Relaxed surfaces of Li2HgSnSe4 (I-42m)

Miller indices refer to the conventional cell with roughly a = 5.9 Å, c = 11.7 Å. A slab's termination, or an adsorbate's site, needn't be the most stable one. Unless it was free, the lattice is the bulk crystal's, which may come from another functional.

A (101) slab (6 Hg, 12 Li, 24 Se and 6 Sn atoms), relaxed in r2SCAN+rVV10:
48
Lattice="5.9201 0 0 0 13.1521 0 0 0 30.1394" pbc="T T F"
Se 1.799 11.144 7.75
Se 4.812 4.113 7.76
Li 2.556 4.787 8.329
Hg 0.032 12.771 8.288
Li 0.351 9.188 8.675
Se 1.472 7.028 9.009
Se 4.099 0.988 9.146
Sn 5.806 5.176 9.751
Sn 3.025 11.897 9.928
Se 1.546 3.252 10.27
Se 4.429 9.817 10.332
Li 2.908 7.778 10.915
Li 5.863 1.517 11.072
Se 1.383 12.588 11.726
Se 4.493 6.016 11.77
Hg 2.902 3.953 12.379
Hg 5.913 10.385 12.542
Se 1.597 8.373 13.038
Se 4.475 1.855 13.137
Li 2.863 0.006 13.722
Li 0.04 6.508 13.722
Se 1.449 4.594 14.546
Se 4.31 11.214 14.471
Sn 5.912 2.596 15.083
Sn 2.952 9.137 15.056
Se 4.409 7.14 15.594
Se 1.35 0.52 15.669
Li 3 5.225 16.418
Li 5.823 11.727 16.417
Se 1.515 9.878 17.002
Se 4.557 3.361 17.102
Hg 2.953 1.349 17.598
Hg 5.862 7.781 17.761
Se 1.533 5.718 18.37
Se 4.343 12.297 18.413
Li 2.903 10.216 19.068
Li 5.868 3.956 19.225
Se 1.469 1.916 19.808
Se 4.506 8.482 19.87
Sn 0.065 12.989 20.212
Sn 2.846 6.558 20.388
Se 1.139 10.745 20.993
Se 4.432 4.705 21.13
Li 3.311 2.546 21.465
Li 5.517 6.947 21.811
Hg 2.992 12.115 21.851
Se 4.76 0.589 22.39
Se 1.852 7.62 22.379

A (001) slab (3 Hg, 6 Li, 12 Se and 3 Sn atoms), relaxed in r2SCAN+rVV10:
24
Lattice="5.9201 0 0 0 5.9201 0 0 0 31.8964" pbc="T T F"
Li 0 2.96 7.906
Se 1.721 1.406 8.492
Se 4.199 4.514 8.492
Hg 0 0 10.027
Sn 2.96 2.96 10.085
Se 4.409 1.552 11.625
Se 1.511 4.369 11.625
Li 2.96 0 12.983
Li 0 2.96 13.036
Se 1.425 1.414 14.392
Se 4.495 4.507 14.392
Sn 0 0 15.948
Hg 2.96 2.96 15.948
Se 4.495 1.414 17.504
Se 1.425 4.507 17.504
Li 2.96 0 18.914
Li 0 2.96 18.86
Se 1.511 1.552 20.272
Se 4.409 4.369 20.272
Sn 2.96 2.96 21.812
Hg 0 0 21.869
Se 4.199 1.406 23.405
Se 1.721 4.514 23.405
Li 0 2.96 23.991

A (211) slab (4 Hg, 8 Li, 16 Se and 4 Sn atoms), relaxed in r2SCAN+rVV10 with the first 14 atoms held:
32
Lattice="7.2115 0 0 -0.0785 11.0497 0 0 0 25.5189" pbc="T T F"
Hg 2.352 6.309 10.631
Se 3.514 1.558 10.854
Li 1.176 2.362 11.276
Se 2.354 8.788 11.645
Sn 7.133 9.464 11.922
Se 1.084 4.647 12.306
Li 5.957 5.516 12.568
Se 0.102 0.762 12.883
Hg 4.782 1.569 13.213
Se 5.866 7.868 13.437
Li 3.527 8.671 13.859
Se 4.784 4.047 14.228
Sn 2.352 4.723 14.505
Se 3.436 10.957 14.888
Se 4.053 2.828 6.899
Li 1.739 3.468 7.063
Se 0.827 5.309 8.521
Se 0.147 3.08 9.068
Li 6.236 7.072 9.064
Sn 4.675 3.206 9.227
Se 6.18 9.507 9.606
Li 3.862 10.238 10.148
Se 4.789 5.527 10.301
Li 1.214 0.767 15.116
Hg 0.42 8.36 15.433
Se 2.595 6.983 15.645
Li 5.738 1.685 16.018
Se 0.874 3.265 16.061
Se 7.093 10.429 16.839
Hg 2.795 2.386 17.345
Sn 4.46 10.101 17.281
Se 4.805 1.534 18.399

A (215) slab (6 Hg, 12 Li, 24 Se and 6 Sn atoms), relaxed in r2SCAN+rVV10 with the first 18 atoms held:
48
Lattice="11.05 0 0 -3.1206 10.6002 0 0 0 24.6868" pbc="T T F"
Se 4.824 8.892 10.519
Hg 9.464 4.493 10.654
Se 6.986 5.486 10.862
Li 0.767 1.079 11.093
Se 9.465 1.91 11.361
Sn 0 8.266 11.533
Se -2.347 9.229 11.632
Li 2.353 4.852 11.972
Se 0.067 5.839 12.276
Hg 4.706 1.439 12.411
Se 2.228 2.432 12.619
Li 3.939 8.626 12.85
Se 1.587 9.456 13.118
Sn 6.292 5.212 13.29
Se 3.945 6.176 13.389
Li 8.646 1.799 13.729
Se 6.359 2.785 14.033
Hg 7.878 8.985 14.168
Se 8.468 0.849 7.266
Hg 6.559 9.3 7.38
Se 7.493 7.079 7.618
Li -1.137 7.075 7.881
Se -0.889 4.579 7.984
Se 1.49 1.209 8.551
Sn 1.277 3.625 8.627
Li 3.838 0.459 8.852
Se 0.537 8.566 8.988
Li 5.702 4.24 9.189
Se 3.219 4.994 9.448
Hg 2.885 7.63 9.475
Sn 7.878 0.763 9.727
Se 5.582 1.832 9.822
Li 7.232 7.814 10.07
Se 5.007 9.881 14.66
Li -0.648 5.878 14.753
Se -0.921 3.41 14.947
Se 7.793 6.434 14.936
Sn 1.268 2.266 15.027
Li 5.512 7.42 15.393
Se 1.219 7.468 15.817
Se -2.155 10.516 15.968
Li 5.118 2.341 16.16
Sn 3.248 9.074 16.446
Hg 2.823 5.586 16.698
Li 0.114 9.645 16.664
Se 2.824 3.087 16.872
Se 5.194 0.324 17.56
Se 4.57 7.309 17.694

A (112) slab (8 Hg, 16 Li, 32 Se and 8 Sn atoms), relaxed in r2SCAN+rVV10 with the first 24 atoms held:
64
Lattice="8.3723 0 0 0 14.4231 0 0 0 27.9467" pbc="T T F"
Li 2.093 1.254 13.086
Li 6.279 1.254 13.086
Hg 0 4.86 13.086
Sn 4.186 4.86 13.086
Li 2.093 8.466 13.086
Li 6.279 8.466 13.086
Hg 0 12.072 13.086
Sn 4.186 12.072 13.086
Se 4.186 0.08 13.817
Se 4.186 7.292 13.817
Se 0 0.181 13.957
Se 2.18 3.593 13.989
Se 6.193 3.593 13.989
Se 0 7.392 13.957
Se 2.18 10.804 13.989
Se 6.193 10.804 13.989
Sn 0 0.078 16.495
Hg 4.186 0.078 16.495
Li 2.093 3.684 16.495
Li 6.279 3.684 16.495
Sn 0 7.29 16.495
Hg 4.186 7.29 16.495
Li 2.093 10.896 16.495
Li 6.279 10.896 16.495
Se 8.329 9.908 7.056
Se 7.704 2.45 7.199
Se 5.699 3.629 7.51
Li 6.252 5.66 9.335
Sn 8.352 9.636 9.415
Hg 4.445 2.403 9.487
Sn 0.008 2.335 9.667
Li 6.342 13.083 9.709
Li 2.074 13.107 9.755
Li 2.039 5.933 9.862
Se 2.196 1.163 10.32
Hg 4.262 9.331 10.326
Se 8.319 4.764 10.418
Se 6.499 8.12 10.504
Se 0.011 11.996 10.468
Se 4.207 12.017 10.52
Se 4.167 4.945 10.582
Se 1.919 8.299 10.569
Se 6.447 0.98 10.65
Se 8.352 2.539 17.214
Se 0.015 9.726 17.209
Se 4.207 9.823 17.345
Se 4.152 2.547 17.413
Se 1.998 6.024 17.466
Se 6.386 6.031 17.454
Se 1.974 13.251 17.499
Se 6.397 13.25 17.475
Hg 1.241 2.082 19.303
Hg 0.23 9.109 19.786
Li 5.861 13.862 19.845
Li 2.734 6.26 19.912
Sn 4.373 9.87 19.899
Sn 4.88 2.307 20.013
Li 6.113 6.317 19.956
Li 2.469 13.506 20.005
Se 4.467 4.71 20.724
Se 4.348 12.186 20.824
Se 2.428 8.568 20.981
Se 6.349 8.624 20.967
Se 2.541 1.32 21.18

A (110) slab (3 Hg, 6 Li, 12 Se and 3 Sn atoms), relaxed in r2SCAN+rVV10:
24
Lattice="7.2115 0 0 -2.3515 6.8174 0 0 0 26.8385" pbc="T T F"
Se 1.362 4.495 7.09
Li -0.975 3.988 7.286
Se 2.543 0.869 8.925
Sn 2.227 3.425 9.115
Se 4.767 4.027 9.253
Hg -1.959 6.564 9.704
Se 1.084 4.271 11.243
Li 1.131 6.801 11.17
Li 5.988 3.322 11.34
Se 5.881 0.806 11.398
Se 2.354 0.631 13.419
Hg 2.288 3.324 13.419
Se 4.855 4.183 13.419
Sn 4.772 6.716 13.419
Se 5.881 0.806 15.441
Li 5.988 3.322 15.499
Se 1.084 4.271 15.596
Li 1.131 6.801 15.668
Hg -1.959 6.564 17.134
Se 4.767 4.027 17.585
Sn 2.227 3.425 17.723
Se 2.543 0.869 17.914
Li -0.975 3.988 19.553
Se 1.362 4.495 19.748

A (321) slab (7 Hg, 14 Li, 28 Se and 7 Sn atoms), relaxed in r2SCAN+rVV10 with the first 23 atoms held:
56
Lattice="7.2115 0 0 2.2731 17.55 0 0 0 27.0141" pbc="T T F"
Li 1.176 2.811 11.337
Se 7.235 12.395 11.536
Hg 4.703 13.241 11.743
Se 1.084 5.223 12.018
Li 5.957 6.121 12.15
Se 4.705 15.842 12.382
Sn 2.273 16.551 12.556
Se 5.866 8.575 12.664
Li 3.527 9.432 12.963
Se 7.314 1.466 13.162
Hg 4.782 2.312 13.37
Se 3.436 11.844 13.645
Li 8.309 12.742 13.776
Se 4.784 4.913 14.008
Sn 2.352 5.622 14.183
Se 8.217 15.196 14.29
Li 5.879 16.052 14.589
Se 2.454 8.086 14.788
Hg 7.133 8.932 14.996
Se 3.514 0.915 15.271
Li 1.176 1.813 15.402
Se 7.135 11.533 15.634
Sn 4.703 12.243 15.809
Se 3.994 2.674 6.982
Li 1.678 3.327 7.009
Se 0.711 5.378 8.167
Li 6.036 7.103 8.496
Se 6.053 9.552 8.643
Se 7.312 3.246 9.061
Li 3.878 10.742 9.149
Sn 4.641 3.45 9.197
Se 3.745 13.128 9.383
Se 4.606 5.841 10.008
Hg 2.074 6.765 10.034
Li 8.728 13.812 9.976
Se 8.404 16.317 10.351
Li 6.049 17.023 10.574
Se 2.346 9.242 10.678
Sn 7.093 9.962 10.855
Se 3.577 1.967 11.028
Se 1.124 4.278 15.985
Hg 2.741 15.642 16.088
Li 6.004 5.355 16.239
Se 4.99 14.654 16.681
Sn 5.187 1.704 16.931
Li 3.617 8.447 17.023
Se 6.043 7.715 17.1
Se 0.079 0.5 17.396
Se 3.269 11.052 17.627
Li 7.974 9.912 17.686
Hg 2.727 5.212 17.82
Se 5.01 3.807 18.208
Hg 5.193 10.424 19.049
Se 2.561 7.374 19.101
Sn 7.113 7.266 19.565
Se 7.294 9.917 20.175

A (103) slab (4 Hg, 8 Li, 16 Se and 4 Sn atoms), relaxed in r2SCAN+rVV10 with the first 12 atoms held:
32
Lattice="5.9201 0 0 -2.9601 10.6461 0 0 0 27.0407" pbc="T T F"
Hg 2.96 0.77 11.222
Se 4.501 2.914 11.67
Li 2.96 4.858 12.038
Se -1.541 6.905 12.339
Sn 2.96 8.947 12.854
Se 1.419 0.343 13.37
Li 0 2.389 13.671
Se 1.541 4.334 14.039
Hg 0 6.478 14.487
Se 1.541 8.622 14.935
Li 0 10.566 15.304
Se 4.379 1.967 15.604
Se 4.679 3.828 7.44
Li 2.842 2.295 7.455
Se -1.201 7.94 8.02
Hg 3.211 6.12 8.693
Li 3.215 9.583 8.955
Se 1.398 1.183 9.056
Sn -0.057 3.235 9.544
Se 1.328 5.285 10.217
Li -0.139 7.415 10.218
Se 1.523 9.268 10.773
Sn 2.93 3.988 16.136
Se -1.551 6.034 16.617
Li 2.939 8.038 17.014
Se -1.499 10.119 17.282
Hg -0.028 1.826 17.83
Se 1.719 3.693 18.335
Li 0.216 5.705 18.306
Sn 0.445 9.888 18.821
Se 1.487 7.701 19.1
Se 4.43 1.154 19.943

A (323) slab (7 Hg, 14 Li, 28 Se and 7 Sn atoms), relaxed in r2SCAN+rVV10 with the first 22 atoms held:
56
Lattice="11.05 0 0 -4.6552 12.3006 0 0 0 24.7396" pbc="T T F"
Se 4.691 6.852 10.402
Hg 1.637 10.5 10.547
Se 0.813 7.961 10.755
Li -2.302 11.813 10.925
Se -3.122 9.443 11.002
Sn 9.464 0.824 11.304
Se 4.115 10.694 11.543
Li 5.525 2.137 11.682
Se -0.016 12.102 11.916
Hg 1.586 3.449 12.061
Se 0.761 0.91 12.269
Li 8.697 4.762 12.44
Se 7.877 2.392 12.517
Sn 4.758 6.074 12.818
Se 4.064 3.643 13.057
Li 0.819 7.387 13.197
Se -0.067 5.052 13.43
Hg -3.121 8.7 13.575
Se 7.105 6.16 13.783
Se 3.17 7.643 14.031
Li 3.99 10.012 13.954
Sn 0.051 11.325 14.332
Se -2.065 8.727 7.394
Se 6.697 9.349 7.477
Li -0.383 10.789 7.619
Sn 3.33 2.736 7.784
Se 1.993 10.553 7.974
Hg -4.296 11.847 8.209
Li 7.15 0.597 8.256
Se 2.831 0.257 8.557
Se 9.572 1.358 8.782
Li -0.502 3.692 9.048
Se 5.646 2.532 9.144
Li 2.366 6.531 9.48
Se 1.877 4.121 9.552
Hg 6.311 4.935 9.612
Sn -1.546 7.895 9.835
Se 8.881 5.409 9.93
Li 5.647 9.212 10
Se -0.616 8.832 14.518
Li 0.767 0.191 14.812
Hg 8.139 1.159 14.868
Se 6.195 10.117 15.007
Se 5.252 3.216 15.085
Se 2.333 11.253 15.458
Se 3.015 0.031 15.868
Sn -0.32 4.272 15.857
Li 6.684 5.288 16.129
Se 10.237 1.803 16.219
Li 3.182 2.447 16.232
Hg 3.382 6.26 16.293
Li -0.99 7.966 16.81
Sn 7.136 8.673 16.946
Se -2.012 5.729 16.998
Se 1.856 4.42 17.19
Se 5.429 6.915 17.709

A (114) slab (10 Hg, 20 Li, 40 Se and 10 Sn atoms), relaxed in r2SCAN+rVV10 with the first 32 atoms held:
80
Lattice="11.05 0 0 4.7064 15.4966 0 0 0 25.291" pbc="T T F"
Se 7.945 0.897 10.94
Li 10.231 1.927 10.867
Se 6.294 4.931 10.94
Li 8.646 5.801 10.867
Se 4.773 8.645 10.94
Li 7.06 9.675 10.867
Se 14.172 12.68 10.94
Li 5.474 13.549 10.867
Se 0.773 0.317 11.948
Se 8.651 8.065 11.948
Se 10.106 4.137 12.047
Se 6.935 11.885 12.047
Sn 3.121 1.277 12.069
Hg 12.585 5.152 12.069
Sn 10.999 9.026 12.069
Hg 9.413 12.9 12.069
Li 7.06 0.628 13.271
Se 3.187 3.473 13.343
Li 5.474 4.502 13.271
Se 12.586 7.507 13.343
Li 3.888 8.377 13.271
Se 11.066 11.221 13.343
Li 13.352 12.251 13.271
Se 9.414 15.255 13.343
Se 7.066 2.892 14.351
Se 3.894 10.641 14.351
Sn 9.413 3.853 14.473
Se 5.349 6.713 14.451
Hg 7.827 7.727 14.473
Sn 6.241 11.601 14.473
Se 13.227 14.461 14.451
Hg 15.705 15.476 14.473
Sn 6.518 11.663 6.684
Se 4.077 10.767 6.966
Se 7.009 2.887 7.068
Se 5.176 6.485 7.217
Se 12.928 14.49 7.215
Hg 15.328 14.388 7.719
Hg 6.918 8.135 7.758
Sn 9.143 3.743 7.908
Se 10.953 2.138 8.359
Se 9.353 6.155 8.37
Se 7.973 10.229 8.503
Se 6.516 13.726 8.485
Li 10.372 10.88 8.633
Li 8.657 14.942 8.601
Li 2.111 3.179 8.763
Li 11.65 7.066 8.776
Hg 3.466 10.441 9.408
Se 2.296 5.473 9.543
Se 10.169 13.21 9.522
Se 3.841 1.649 9.642
Hg 6.354 2.604 9.641
Sn 4.65 6.424 9.688
Se 11.902 9.324 9.699
Sn 12.521 14.172 9.694
Li 10.106 10.766 15.61
Se 11.025 2.346 15.744
Li 2.296 3.335 15.726
Se 9.54 6.079 15.723
Li 11.796 7.32 15.73
Li 8.491 14.625 15.66
Li 5.303 9.055 15.841
Se 7.662 10.026 15.856
Li 14.82 12.73 15.876
Se 6.128 13.717 15.868
Se 3.681 1.447 16.411
Se 2.066 5.512 16.819
Se 9.939 12.961 16.779
Hg 5.99 2.425 16.86
Sn 4.397 6.293 16.925
Sn 12.18 13.988 16.896
Se 11.015 9.165 17.296
Li 9.729 1.318 17.545
Hg 13.383 9.828 17.598
Li 8.036 5.937 17.652
Se 4.565 8.565 18.122
Se 13.855 12.486 18.101
Se 7.522 0.662 18.231
Se 5.982 4.774 18.208

A (114) slab (5 Hg, 10 Li, 20 Se and 5 Sn atoms), relaxed in r2SCAN+rVV10 with the first 12 atoms held:
40
Lattice="8.3723 0 0 4.1862 10.2263 0 0 0 26.1996" pbc="T T F"
Se 8.372 7.635 11.848
Se 4.186 7.493 11.948
Hg 4.186 10.171 11.97
Sn 8.372 10.171 11.97
Se 2.18 0.838 13.244
Se 6.193 0.838 13.244
Li 2.093 3.344 13.172
Li 6.279 3.344 13.172
Se 4.186 4.207 14.252
Se 8.372 4.066 14.351
Sn 4.186 6.744 14.374
Hg 8.372 6.744 14.374
Se 8.372 3.899 7.067
Sn 4.186 5.782 7.706
Hg 8.372 6.375 7.84
Se 6.082 7.54 8.242
Se 10.663 7.54 8.242
Li 6.315 10.003 8.643
Li 10.43 10.003 8.643
Se 8.372 0.714 9.401
Se 4.186 0.825 9.529
Sn 8.372 3.247 9.473
Hg 4.186 3.56 9.732
Li 6.284 6.857 10.729
Li 10.461 6.857 10.729
Se 1.885 4.292 10.826
Se 6.487 4.292 10.826
Se 6.179 7.706 15.565
Se 10.565 7.706 15.565
Li 2.011 0.023 15.721
Li 6.362 0.023 15.721
Sn 8.372 3.318 16.809
Se 8.372 0.854 16.876
Se 4.186 0.037 16.959
Hg 4.186 3.994 16.958
Li 6.641 6.814 17.839
Li 10.103 6.814 17.839
Se 1.941 4.295 18.19
Se 6.431 4.295 18.19
Se 8.372 8.532 18.518

A (113) slab (16 Hg, 32 Li, 64 Se and 16 Sn atoms), relaxed in r2SCAN+rVV10 with the first 44 atoms held:
128
Lattice="16.7447 0 0 4.1862 17.1943 0 0 0 25.7172" pbc="T T F"
Se 6.193 15.2 11.136
Se 10.552 15.2 11.136
Se 14.565 15.2 11.136
Se 18.924 15.2 11.136
Hg 4.186 4.011 11.429
Sn 8.372 4.011 11.429
Hg 12.559 4.011 11.429
Sn 16.745 4.011 11.429
Se 8.372 1.482 11.663
Se 16.745 1.482 11.663
Se 4.186 1.356 11.781
Se 12.559 1.356 11.781
Li 2.093 7.545 12.144
Li 6.279 7.545 12.144
Li 10.465 7.545 12.144
Li 14.652 7.545 12.144
Se 2.007 5.074 12.566
Se 6.366 5.074 12.566
Se 10.379 5.074 12.566
Se 14.738 5.074 12.566
Hg 4.186 11.079 12.859
Sn 8.372 11.079 12.859
Hg 12.559 11.079 12.859
Sn 16.745 11.079 12.859
Se 8.372 8.551 13.093
Se 16.745 8.551 13.093
Se 4.186 8.424 13.211
Se 12.559 8.424 13.211
Li 6.279 14.613 13.573
Li 10.465 14.613 13.573
Li 14.652 14.613 13.573
Li 18.838 14.613 13.573
Se 6.366 12.142 13.995
Se 10.379 12.142 13.995
Se 14.738 12.142 13.995
Se 18.751 12.142 13.995
Sn 4.186 0.953 14.288
Hg 8.372 0.953 14.288
Sn 12.559 0.953 14.288
Hg 16.745 0.953 14.288
Se 8.372 15.619 14.522
Se 16.745 15.619 14.522
Se 4.186 15.493 14.64
Se 12.559 15.493 14.64
Se 16.959 14.5 7.306
Se 12.144 14.746 7.43
Se 4.365 14.303 7.467
Se 10.363 16.255 7.53
Hg 5.687 16.378 7.709
Sn 16.978 16.926 7.799
Se 10.544 0.682 7.989
Sn 12.513 6.93 7.968
Sn 4.159 7.016 8.005
Se 14.964 0.848 8.106
Se 3.024 1.002 8.17
Se 7.195 1.06 8.199
Li 1.979 3.198 8.212
Li 5.983 3.215 8.264
Li 10.446 3.171 8.258
Li 14.564 3.281 8.372
Se 12.471 4.435 8.808
Se 8.262 4.373 8.901
Se 3.977 4.535 8.899
Se 16.712 4.5 8.942
Hg 8.353 7.074 9.25
Hg 16.713 7.29 9.311
Li 6.22 10.51 9.457
Li 10.522 10.494 9.465
Li 18.809 10.542 9.538
Se 10.669 8.043 9.618
Se 14.343 8.05 9.645
Se 6.034 8.063 9.629
Li 14.629 10.496 9.554
Se 2.331 8.093 9.67
Sn 12.554 14.189 9.929
Hg 16.708 14.167 9.895
Sn 4.155 14.111 9.97
Se 4.167 11.585 10.238
Se 12.559 11.649 10.188
Se 8.373 11.41 10.286
Se 16.717 11.52 10.331
Li 6.292 0.523 10.51
Li 2.165 0.563 10.524
Hg 8.377 14.001 10.529
Li 10.445 0.487 10.558
Li 14.684 0.498 10.634
Se 17.679 5.34 14.712
Li 10.599 4.309 14.95
Li 15.201 4.259 14.862
Li 6.47 4.396 15.071
Se 2.2 1.75 15.635
Se 6.181 1.836 15.599
Se 10.578 1.82 15.619
Se 14.58 1.826 15.593
Se 12.915 5.088 15.614
Sn 12.742 7.601 15.626
Hg 8.062 7.785 15.587
Hg 16.974 8.195 15.723
Sn 4.289 7.965 15.761
Li 2.716 4.206 15.968
Li 6.419 16.436 16.002
Li 10.406 16.471 16.048
Li 18.754 16.482 15.958
Li 14.721 16.45 16.055
Se 8.621 5.278 16.15
Li 10.472 10.91 16.196
Li 14.621 10.949 16.237
Se 4.679 5.566 16.285
Li 6.478 11.458 16.437
Li 18.636 11.316 16.452
Se 10.717 8.448 16.979
Se 14.694 8.485 16.957
Se 6.3 9.011 17.037
Se 2.296 8.855 17.086
Se 4.176 12.096 17.17
Sn 12.551 14.324 17.225
Sn 4.193 14.53 17.249
Se 12.515 11.841 17.357
Se 8.691 11.485 17.781
Se 16.425 11.587 17.801
Hg 8.178 13.896 17.87
Hg 17.052 13.95 17.869
Hg 11.626 5.06 18.15
Se 10.486 15.391 18.255
Se 14.583 15.399 18.263
Se 6.269 15.602 18.302
Se 18.903 15.695 18.285
Sn 9.276 6.555 18.393

A (113) slab (16 Hg, 32 Li, 64 Se and 16 Sn atoms), relaxed in r2SCAN+rVV10 with the first 44 atoms held:
128
Lattice="16.7447 0 0 4.1862 17.1943 0 0 0 25.7172" pbc="T T F"
Se 6.193 15.2 11.136
Se 10.552 15.2 11.136
Se 14.565 15.2 11.136
Se 18.924 15.2 11.136
Hg 4.186 4.011 11.429
Sn 8.372 4.011 11.429
Hg 12.559 4.011 11.429
Sn 16.745 4.011 11.429
Se 8.372 1.482 11.663
Se 16.745 1.482 11.663
Se 4.186 1.356 11.781
Se 12.559 1.356 11.781
Li 2.093 7.545 12.144
Li 6.279 7.545 12.144
Li 10.465 7.545 12.144
Li 14.652 7.545 12.144
Se 2.007 5.074 12.566
Se 6.366 5.074 12.566
Se 10.379 5.074 12.566
Se 14.738 5.074 12.566
Hg 4.186 11.079 12.859
Sn 8.372 11.079 12.859
Hg 12.559 11.079 12.859
Sn 16.745 11.079 12.859
Se 8.372 8.551 13.093
Se 16.745 8.551 13.093
Se 4.186 8.424 13.211
Se 12.559 8.424 13.211
Li 6.279 14.613 13.573
Li 10.465 14.613 13.573
Li 14.652 14.613 13.573
Li 18.838 14.613 13.573
Se 6.366 12.142 13.995
Se 10.379 12.142 13.995
Se 14.738 12.142 13.995
Se 18.751 12.142 13.995
Sn 4.186 0.953 14.288
Hg 8.372 0.953 14.288
Sn 12.559 0.953 14.288
Hg 16.745 0.953 14.288
Se 8.372 15.619 14.522
Se 16.745 15.619 14.522
Se 4.186 15.493 14.64
Se 12.559 15.493 14.64
Se 16.936 14.5 7.306
Se 12.172 14.74 7.435
Se 4.347 14.307 7.467
Se 10.395 16.259 7.518
Hg 5.665 16.386 7.71
Sn 16.976 16.927 7.796
Se 10.541 0.689 7.993
Sn 12.521 6.914 7.952
Sn 4.155 6.999 7.985
Se 14.973 0.834 8.099
Se 3.025 0.995 8.163
Se 7.201 1.057 8.223
Li 1.975 3.191 8.218
Li 6.005 3.237 8.278
Li 10.449 3.177 8.263
Li 14.581 3.272 8.372
Se 12.485 4.425 8.806
Se 8.273 4.387 8.903
Se 3.979 4.524 8.895
Se 16.717 4.507 8.944
Hg 8.355 7.112 9.255
Hg 16.712 7.312 9.315
Li 6.217 10.503 9.457
Li 10.523 10.486 9.469
Li 14.63 10.497 9.55
Li 18.811 10.535 9.538
Se 10.692 8.034 9.617
Se 14.33 8.048 9.642
Se 6.016 8.053 9.625
Se 2.347 8.084 9.664
Sn 12.557 14.187 9.938
Hg 16.72 14.173 9.904
Sn 4.156 14.106 9.97
Se 4.168 11.582 10.235
Se 12.557 11.65 10.182
Se 8.372 11.407 10.284
Se 16.719 11.521 10.329
Li 6.285 0.522 10.54
Li 2.165 0.564 10.522
Hg 8.374 13.995 10.541
Li 10.447 0.49 10.561
Li 14.684 0.501 10.632
Se 17.682 5.366 14.71
Li 15.211 4.282 14.87
Li 10.624 4.329 14.965
Li 6.512 4.403 15.079
Se 2.197 1.76 15.623
Se 6.183 1.84 15.593
Se 10.576 1.829 15.608
Se 14.579 1.838 15.583
Se 12.93 5.13 15.647
Sn 12.73 7.645 15.638
Hg 8.097 7.8 15.593
Hg 16.937 8.264 15.738
Sn 4.291 7.939 15.753
Li 2.693 4.219 15.98
Li 6.416 16.443 15.998
Li 10.406 16.472 16.042
Li 18.76 16.489 15.956
Li 14.721 16.452 16.051
Se 8.649 5.285 16.172
Se 4.684 5.535 16.265
Li 10.408 11.009 16.273
Li 14.64 11.032 16.3
Li 18.688 11.31 16.466
Li 6.471 11.454 16.452
Se 10.685 8.497 16.963
Se 14.667 8.547 16.975
Se 6.291 8.983 17.024
Se 2.299 8.815 17.079
Se 4.192 12.113 17.233
Se 12.502 11.892 17.319
Sn 12.546 14.363 17.253
Sn 4.198 14.552 17.269
Se 16.518 11.589 17.812
Se 8.61 11.508 17.86
Hg 8.177 13.938 17.912
Hg 17.064 13.975 17.881
Hg 11.664 5.146 18.19
Se 10.48 15.44 18.268
Se 14.602 15.422 18.267
Se 6.261 15.651 18.308
Se 18.908 15.729 18.287
Sn 9.276 6.586 18.408

A (213) slab (5 Hg, 10 Li, 20 Se and 5 Sn atoms), relaxed in r2SCAN+rVV10 with the first 16 atoms held:
40
Lattice="7.2115 0 0 2.43 13.0129 0 0 0 25.5464" pbc="T T F"
Se 8.479 9.947 10.776
Li 1.176 1.127 10.978
Se 4.78 11.929 11.135
Hg 4.782 3.147 11.526
Se 6.049 0.807 11.827
Li 1.176 5.167 12.074
Se 2.249 2.919 12.367
Sn 4.782 7.187 12.623
Se 6.049 5.014 12.969
Li 8.387 9.207 13.171
Se 2.35 6.996 13.328
Hg 4.782 11.227 13.719
Se 6.049 8.887 14.02
Li 5.957 0.234 14.268
Se 2.249 10.999 14.56
Sn 2.352 2.254 14.816
Sn 7.278 4.27 7.643
Li 3.793 1.668 7.852
Se 7.165 12.343 7.919
Hg 6.834 0.599 8.114
Se 1.491 2.09 8.54
Se 4.993 3.577 8.826
Li 3.811 5.688 9.181
Se 1.382 5.573 9.535
Hg 7.39 7.749 9.948
Se 4.795 7.772 10.058
Li 3.697 9.941 10.246
Sn 7.18 12.087 10.529
Se 3.638 0.068 15.012
Li 5.589 4.676 15.542
Se 7.221 1.677 15.924
Se 3.381 3.839 16.356
Li 5.752 8.493 16.665
Sn 2.044 10.839 17.072
Se 6.605 6.211 17.163
Hg 1.547 7.318 17.202
Li 5.652 12.626 17.402
Se 0.612 0.234 17.704
Se 3.45 8.86 17.844
Se 6.927 10.542 17.86
